Relaxed crystal structures

MnF2 (Fd-3m), relaxed in r2SCAN:
{"group": "Fd-3m", "origin": 2, "cell": {"a": 9.129}, "sites": [["Mn", "8a", 0.125, 0.125, 0.125], ["F", "16c", 0, 0, 0]]}

Mn2AsF (P4/mmm), relaxed in r2SCAN:
{"group": "P4/mmm", "cell": {"a": 4.309, "c": 3.442}, "sites": [["Mn", "2e", 0, 0.5, 0.5], ["As", "1a", 0, 0, 0], ["F", "1d", 0.5, 0.5, 0.5]]}

Mn2AsF (P-6m2), relaxed in r2SCAN:
{"group": "P-6m2", "cell": {"a": 3.641, "c": 5.824}, "sites": [["Mn", "2g", 0, 0, 0.2431], ["As", "1c", "1/3", "2/3", 0], ["F", "1f", "2/3", "1/3", 0.5]]}

NaMn2F5 (P-42m), relaxed in r2SCAN:
{"group": "P-42m", "cell": {"a": 4.604, "c": 5.06}, "sites": [["Mn", "2e", 0.5, 0, 0], ["Na", "1c", 0, 0, 0.5], ["F", "1a", 0, 0, 0], ["F", "4n", 0.304, 0.304, 0.2493]]}

LiMn2F5 (I-42m), relaxed in r2SCAN:
{"group": "I-42m", "cell": {"a": 5.097, "c": 7.225}, "sites": [["Mn", "4c", 0, 0.5, 0], ["Li", "2b", 0, 0, 0.5], ["F", "2a", 0, 0, 0], ["F", "8i", 0.3092, 0.3092, 0.141]]}

CsMn2F5 (I422), relaxed in r2SCAN:
{"group": "I422", "cell": {"a": 5.462, "c": 10.583}, "sites": [["Mn", "4e", 0, 0, 0.1915], ["Cs", "2b", 0, 0, 0.5], ["F", "2a", 0, 0, 0], ["F", "8j", 0.2198, 0.7198, 0.25]]}
